Relaxed structures from a DFT study of these cases:
- Si2H6 adsorbed on amorphous SiO2 with 4.1 OH per nm²
- the reaction O-H* + Si2H6 → O-SiH2(SiH3)* + H2 on amorphous SiO2 with 4.1 OH per nm²
- the reaction O-H* + Si2H6 → O-SiH3* + SiH4 on amorphous SiO2 with 4.1 OH per nm²

They can include metastable forms and reference structures, such as a clean host or a free molecule. Learned potentials proposed many of the starting structures, and made any amorphous part.

A slab (H14O60Si30), relaxed in r2SCAN+rVV10 with the first 34 atoms held:
104
Lattice="12.0481 0 0 -0.1842 12.0409 0 0 0 30" pbc="T T F"
H 6.495 8.504 6
H 1.397 2.37 6.221
H 5.891 4.253 6.189
H 11.44 11.547 6.236
O 0.269 11.59 6.618
O 0.771 2.226 6.933
O 8.161 3.645 7.092
H 10.634 4.226 7.212
Si 6.606 3.958 7.436
Si 6.571 8.685 7.449
Si 0.771 0.764 7.654
O 7.192 10.182 7.744
H 2.94 4.14 7.884
Si 9.444 3.98 8.027
O 5.941 2.668 8.148
O 7.549 7.546 8.092
O 5.076 8.57 8.086
O 2.237 0.405 8.21
O 6.488 5.182 8.481
O 9.145 0.083 8.704
O 11.695 0.874 8.784
O 9.067 5.368 8.81
O 3.884 10.753 8.875
O 9.703 2.679 8.951
Si 7.654 6.183 8.968
Si 7.948 10.878 9.001
Si 3.326 0.06 9.347
Si 10.2 1.178 9.301
Si 4.285 9.267 9.312
O 8.806 9.659 9.647
O 2.968 8.441 9.835
O 6.863 11.426 10.101
O 5.329 9.28 10.562
O 2.308 11.819 10.685
Si 3.018 4.295 9.33
O 3.013 5.891 9.456
O 4.47 1.165 9.662
Si 5.367 2.515 9.67
O 4.387 3.749 9.988
O 1.812 3.592 10.16
O 7.325 6.418 10.537
Si 2.854 7.019 10.57
O 6.528 2.621 10.812
O 10.355 1.096 10.902
Si 9.199 9.473 11.215
O 1.411 6.78 11.276
O 10.685 10 11.499
O 11.732 3.279 11.551
O 4.138 7.026 11.573
Si 1.301 3.31 11.673
O 9.006 7.96 11.713
Si 7.109 11.49 11.706
O 9.042 3.183 11.769
Si 10.451 2.368 11.908
Si 4.964 8.398 11.91
O 7.969 0.861 12.035
Si 7.61 2.434 12.011
Si 7.661 7.082 11.966
Si 2.016 0.278 12.144
O 8.182 10.362 12.102
O 1.946 1.913 12.226
O 0.341 11.78 12.389
O 6.411 7.997 12.487
O 1.693 4.569 12.653
Si 1.182 6.12 12.745
O 5.867 11.324 12.729
Si 11.427 10.57 12.815
O 3.97 9.25 12.85
O 7.947 6.053 13.171
O 11.718 6.136 13.35
O 2.778 11.619 13.261
O 10.72 1.831 13.4
O 0.223 9.307 13.367
O 7.14 2.758 13.524
O 1.967 7.173 13.715
O 10.368 11.223 13.882
Si 3.376 10.272 13.956
Si 1.174 8.451 14.37
Si 5.957 11.279 14.382
Si 10.299 0.696 14.47
H 8.029 10.435 14.546
Si 8.24 6.466 14.731
O 8.753 0.942 14.825
Si 11.198 6.601 14.84
O 9.708 7.187 14.759
Si 7.387 1.856 14.881
O 2.282 9.501 14.88
O 7.135 10.264 14.865
O 4.577 10.674 14.938
O 6.232 0.731 14.95
H 7.037 8.35 15.136
O 7.112 7.41 15.361
O 0.157 7.749 15.426
H 1.723 0.797 15.602
O 8.345 5.115 15.632
H 0.676 2.952 15.742
O 11.217 0.887 15.778
O 11.111 5.311 15.835
H 11.82 4.661 15.866
H 9.25 4.94 15.938
H 7.536 3.71 16.069
Si 0.602 1.54 16.221
O 7.309 2.766 16.185
H 0.696 1.521 17.693
